Relaxed surfaces of ScAg3Ni4O12 (Im-3)

Miller indices refer to the conventional cell with roughly a = 7.3 Å. A slab's termination, or an adsorbate's site, needn't be the most stable one. Unless it was free, the lattice is the bulk crystal's, which may come from another functional.

A (110) slab (6 Ag, 8 Ni, 24 O and 2 Sc atoms, net moment 8 μB), relaxed in r2SCAN with the first 16 atoms held:
40
Lattice="6.3159 0 0 -2.1053 5.9547 0 0 0 24.6443" pbc="T T F"
O 1.64 3.306 10.758
Ni 1.053 1.489 10.941
Ag 4.211 1.489 10.941
Ag 0 4.466 10.941
Ni 3.158 4.466 10.941
O -1.64 5.626 11.125
O -0.465 1.91 12.037
O 2.255 5.757 12.037
O 1.956 1.185 12.607
O 3.746 3.716 12.607
O -0.15 4.572 12.95
Sc 0 0 13.52
Ni 3.158 0 13.52
Ni -1.053 2.977 13.52
Ag 2.105 2.977 13.52
O 4.36 1.383 14.089
O 1.741 0.713 7.453
O 4.119 4.075 7.453
O 3.938 1.682 7.834
Ag -2.072 5.931 8.233
Ni 3.123 0.043 8.386
Ni 5.211 2.996 8.386
Sc 2.333 2.816 8.609
O 0.211 4.317 8.818
O 0.168 1.813 9.125
O 2.557 5.192 9.125
O 2.554 1.063 9.916
O 4.059 3.193 9.916
O 0.442 2.213 14.363
O 2.271 4.8 14.363
O 1.937 0.245 15.052
O 4.625 4.047 15.052
Ni 1.041 1.597 16.068
Ni 3.052 4.441 16.068
Ag -0.035 4.491 16.126
O 5.908 0.288 16.159
Ag 4.28 1.44 16.306
O 2.606 2.623 16.407
O -0.064 2.694 16.998
O 1.65 5.117 16.998

A (110) slab (12 Ag, 16 Ni, 48 O and 4 Sc atoms, net moment 15.9 μB), relaxed in r2SCAN with the first 30 atoms held:
80
Lattice="7.293 0 0 0 10.3138 0 0 0 25.2138" pbc="T T F"
O 3.646 0.57 11.327
O 0 5.726 11.327
Ni 1.823 0 11.511
Ni 5.47 0 11.511
Ag 0 2.578 11.511
Ag 3.646 2.578 11.511
Ni 1.823 5.157 11.511
Ni 5.47 5.157 11.511
Ag 0 7.735 11.511
Ag 3.646 7.735 11.511
O 3.646 4.587 11.694
O 0 9.744 11.694
O 1.291 1.482 12.607
O 6.002 1.482 12.607
O 2.356 6.639 12.607
O 4.937 6.639 12.607
O 1.55 4.244 13.176
O 5.743 4.244 13.176
O 2.096 9.401 13.176
O 5.197 9.401 13.176
O 3.646 2.762 13.52
O 0 7.919 13.52
Sc 0 0 14.089
Ag 3.646 0 14.089
Ni 1.823 2.578 14.089
Ni 5.47 2.578 14.089
Ag 0 5.157 14.089
Sc 3.646 5.157 14.089
Ni 1.823 7.735 14.089
Ni 5.47 7.735 14.089
O 0.607 6.627 6.772
O 6.686 6.627 6.772
O 2.063 4.146 8.021
O 5.23 4.146 8.021
O 1.596 9.331 8.029
O 5.697 9.331 8.029
O 0 2.919 8.404
O 3.646 8.075 8.39
Ag 3.646 5.126 8.793
Ag 0 10.291 8.81
Ni 1.835 7.797 8.944
Ni 5.458 7.797 8.944
Ni 1.81 2.637 8.958
Ni 5.483 2.637 8.958
Sc 0 4.882 9.167
Sc 3.646 10.04 9.172
O 3.646 2.32 9.386
O 0 7.527 9.426
O 1.573 0.922 9.704
O 5.72 0.922 9.704
O 2.063 6.077 9.678
O 5.23 6.077 9.678
O 1.304 3.689 10.485
O 5.989 3.689 10.485
O 2.342 8.84 10.48
O 4.951 8.84 10.48
O 3.646 7.39 14.633
O 0 2.297 14.677
O 2.065 0.928 14.922
O 5.228 0.928 14.922
O 1.504 6.105 15.037
O 5.789 6.105 15.037
O 2.361 3.665 15.536
O 4.932 3.665 15.536
O 1.334 8.87 15.618
O 5.959 8.87 15.618
Ni 1.88 0.075 16.607
Ni 5.413 0.075 16.607
Ag 0 7.422 16.644
Ag 3.646 2.583 16.656
Ni 1.786 5.092 16.664
Ni 5.507 5.092 16.664
Ag 3.646 7.697 16.791
O 0 0.442 16.851
O 3.646 5.623 16.948
O 3.646 9.762 16.911
Ag 0 2.464 17.083
O 0 4.623 17.164
O 2.135 1.626 17.567
O 5.158 1.626 17.567

A (321) slab (18 Ag, 24 Ni, 72 O and 6 Sc atoms, net moment 24.8 μB), relaxed in r2SCAN with the first 49 atoms held:
120
Lattice="6.3159 0 0 -2.1053 15.7547 0 0 0 28.597" pbc="T T F"
O 1.64 15.724 11.684
O 4.36 2.704 12.091
O 1.956 4.197 12.177
Ag 2.105 6.189 12.453
Ni 5.263 6.189 12.453
Ni 1.053 14.067 12.453
Ag 4.211 14.067 12.453
O 2.255 8.182 12.728
O -0.15 9.675 12.814
O 0.465 12.409 13.221
O 5.851 0.962 13.297
O 1.956 1.883 13.342
Sc 0 3.376 13.427
Ni 3.158 3.376 13.427
Ni -1.053 11.253 13.427
Ag 2.105 11.253 13.427
O -0.465 14.823 13.35
O 4.36 4.869 13.513
O 4.676 7.683 13.504
O 0.465 5.79 13.557
O 3.746 10.097 13.633
O 4.36 12.832 14.04
O 1.956 14.325 14.126
Ni 1.053 0.563 14.402
Ag 4.211 0.563 14.402
Ag 0 8.44 14.402
Ni 3.158 8.44 14.402
O 4.36 2.555 14.677
O 1.956 4.048 14.763
O 2.57 6.783 15.17
O -0.465 11.09 15.247
O 1.64 9.197 15.3
O 1.956 12.011 15.291
Ni 1.053 5.627 15.376
Ag 4.211 5.627 15.376
Sc 0 13.504 15.376
Ni 3.158 13.504 15.376
O 2.57 0.163 15.506
O 0.465 2.057 15.453
O -1.956 14.997 15.462
O -0.465 4.471 15.583
O 0.15 7.205 15.99
O 4.061 8.698 16.075
Ag 2.105 2.813 16.351
Ni 5.263 2.813 16.351
Ni 1.053 10.691 16.351
Ag 4.211 10.691 16.351
O 4.36 12.683 16.626
O 1.956 14.176 16.712
O 1.618 2.11 7.483
O 3.806 3.191 7.516
O 0.015 5.75 7.623
Ni 5.097 4.472 7.854
Sc 1.971 4.244 8.053
O 4.044 15.33 8.283
Ag -0.07 1.559 8.457
Ni 3.049 1.739 8.534
O 0.033 3.57 8.822
O 3.747 5.353 8.752
O 4.574 7.933 9.315
Ag -0.061 6.827 9.395
O 1.726 12.285 9.398
O 3.929 13.216 9.417
O 2.281 0.262 9.467
O 4.574 1.196 9.494
Ni -1.146 14.637 9.519
Ni 3.125 6.902 9.626
O 2.464 3.178 9.746
O 1.583 5.73 9.7
Sc 2.293 14.538 9.807
O 2.476 8.527 10.206
O 0.011 9.768 10.213
Ag 0.038 11.778 10.359
Ag 4.133 4.014 10.535
Ni 3.116 11.884 10.476
Ni 0.958 3.955 10.57
O 0.114 13.791 10.626
O 4.031 15.348 10.909
O 0.421 2.257 11.276
O -0.08 7.569 11.311
Sc 4.501 8.974 11.287
Ag 2.084 1.091 11.427
O -0.501 4.714 11.412
O 3.763 6.475 11.377
Ni 1.157 9.044 11.44
O 4.646 11.287 11.376
Ni 5.224 1.153 11.458
O 2.233 10.566 11.544
O 2.557 13.333 11.614
Sc 1.973 7.855 17.014
O 4.759 1.124 17.181
O 3.752 3.657 17.152
O 1.72 5.392 17.208
O 4.061 6.56 17.228
Ni 3.212 0.08 17.261
Ni -1.013 7.987 17.379
O 0.303 9.321 17.41
O 2.589 10.234 17.443
O 0.42 12.213 17.47
Ag 0.124 0.049 17.555
O 2.123 1.409 17.779
O -0.054 3.129 17.832
O -0.359 14.669 17.836
Ni 3.291 5.132 18.236
Ag 0.042 5.056 18.276
Ni -1.139 12.983 18.301
Ag 2.089 12.99 18.312
O 0.296 7.09 18.451
O 3.757 13.924 18.933
O 4.501 8.893 19.082
O 4.735 11.446 19.233
Ni 3.221 10.291 19.288
O 4.694 4.962 19.403
O 2.652 6.522 19.442
Ag 0.147 10.326 19.525
O 2.06 11.631 19.76
Ni 1.228 7.499 20.035
O 1.847 9.211 19.997
Ag 4.47 7.014 20.171
O -0.117 7.326 21.097

A (100) slab (9 Ag, 12 Ni, 36 O and 3 Sc atoms, net moment 14 μB), relaxed in r2SCAN with the first 28 atoms held:
60
Lattice="7.293 0 0 0 7.293 0 0 0 25.8395" pbc="T T F"
O 2.096 0 10.837
O 5.197 0 10.837
O 3.646 2.356 11.096
O 3.646 4.937 11.096
Ni 1.823 1.823 11.37
Ni 5.47 1.823 11.37
Ni 1.823 5.47 11.37
Ni 5.47 5.47 11.37
O 0 1.291 11.643
O 0 6.002 11.643
O 1.55 3.646 11.902
O 5.743 3.646 11.902
Ag 0 0 13.193
Ag 3.646 0 13.193
O 2.356 1.55 13.193
O 4.937 1.55 13.193
Ag 0 3.646 13.193
Sc 3.646 3.646 13.193
O 2.356 5.743 13.193
O 4.937 5.743 13.193
O 1.55 3.646 14.484
O 5.743 3.646 14.484
O 0 1.291 14.743
O 0 6.002 14.743
Ni 1.823 1.823 15.016
Ni 5.47 1.823 15.016
Ni 1.823 5.47 15.016
Ni 5.47 5.47 15.016
O 0 2.371 7.15
Ni 1.667 1.877 7.735
Ni 5.626 1.877 7.735
O 3.646 4.773 7.859
Ni 2.172 5.807 7.95
Ni 5.121 5.807 7.95
O 1.33 0.041 8.015
O 5.963 0.041 8.015
O 3.646 2.071 7.974
Ag 3.646 0.212 9.373
Ag 3.646 3.558 9.493
Ag 0 3.697 9.532
O 1.301 5.239 9.532
O 5.992 5.239 9.532
O 1.297 2.159 9.582
O 5.996 2.159 9.582
Sc 0 7.285 9.8
O 3.646 2.354 15.204
O 3.646 4.937 15.317
O 2.047 7.284 15.588
O 5.246 7.284 15.588
Sc 0 0.226 16.537
O 1.334 2 16.797
O 5.959 2 16.797
Ag 0 3.568 16.919
Ag 3.646 3.609 16.93
O 1.521 5.05 16.943
O 5.772 5.05 16.943
Ag 3.646 0.398 17.166
O 1.273 6.123 17.726
O 6.02 6.123 17.726
O 3.646 2.211 18.362

A (310) slab (15 Ag, 20 Ni, 60 O and 5 Sc atoms, net moment 20 μB), relaxed in r2SCAN with the first 34 atoms held:
100
Lattice="7.293 0 0 -3.6465 11.5312 0 0 0 25.8398" pbc="T T F"
Ni 1.823 2.306 11.471
Ni 5.47 2.306 11.471
Ag 0 8.072 11.471
Ag 3.646 8.072 11.471
O 3.646 2.397 12.062
O 0 6.193 12.205
O -2.096 10.307 12.216
O 2.096 10.307 12.216
O 1.291 3.95 12.307
O 6.002 3.95 12.307
Ag 0 0 12.624
Sc 3.646 0 12.624
Ni -1.823 5.766 12.624
Ni 1.823 5.766 12.624
O -2.356 7.582 12.942
O 2.356 7.582 12.942
O 1.55 1.225 13.032
O 5.743 1.225 13.032
O 3.646 5.338 13.043
O 0 9.134 13.186
Ag 0 3.459 13.777
Ag 3.646 3.459 13.777
Ni -1.823 9.225 13.777
Ni 1.823 9.225 13.777
O 3.646 9.316 14.369
O 3.646 1.581 14.512
O -1.55 5.694 14.522
O 1.55 5.694 14.522
O -1.291 10.868 14.613
O 1.291 10.868 14.613
Ni 1.823 1.153 14.93
Ni 5.47 1.153 14.93
Ag 0 6.919 14.93
Sc 3.646 6.919 14.93
O 3.646 11.183 7.404
O 2.461 1.765 7.671
O 4.832 1.765 7.671
O -1.607 8.085 7.676
O 1.607 8.085 7.676
O 3.646 4.015 7.76
O 0 2.62 7.861
Ni 1.759 3.341 8.042
Ni 5.534 3.341 8.042
Ag 0 9.272 8.049
Sc 3.646 9.184 8.338
O -0.724 4.999 8.357
O 0.724 4.999 8.357
O 3.646 7.008 8.496
O -1.526 10.5 8.563
O 1.526 10.5 8.563
Ag 0 0.959 8.952
Ag 3.646 1.137 9.135
Ni -1.832 7.026 9.123
Ni 1.832 7.026 9.123
O 0 7.038 9.733
O 2.06 3.388 9.962
O 5.233 3.388 9.962
O 3.646 10.785 9.979
O -2.334 8.615 10.074
O 2.334 8.615 10.074
Ag 3.646 4.627 10.251
Sc 0 4.778 10.447
Ni -1.799 10.389 10.354
Ni 1.799 10.389 10.354
O 2.371 0.662 10.648
O 4.922 0.662 10.648
O 2.09 5.869 10.621
O 5.203 5.869 10.621
O 0 2.176 10.721
O 0 9.97 10.792
O 1.342 2.958 15.194
O 5.951 2.958 15.194
O 0 0.756 15.423
O -1.559 8.128 15.363
O 1.559 8.128 15.363
O 3.646 4.731 15.544
Ni 1.853 4.6 16.126
Ni 5.44 4.6 16.126
Ag 0 10.444 16.106
Ag 3.646 10.29 16.181
O 0 4.446 16.712
O 2.066 1.142 16.853
O 5.227 1.142 16.853
Sc 0 2.361 16.898
O 3.646 8.247 16.864
Ag 3.646 2.33 17.305
Ni -1.779 8.193 17.34
Ni 1.779 8.193 17.34
O -1.98 6.298 17.487
O 1.98 6.298 17.487
O -1.446 10.046 17.539
O 1.446 10.046 17.539
O 2.152 3.591 17.683
O 5.141 3.591 17.683
Ag 0 6.103 17.774
O 0 8.017 18.124
Ni -2.287 11.472 18.136
Ni 2.287 11.472 18.136
Ag 3.646 5.25 18.504
O 0 1.062 18.599
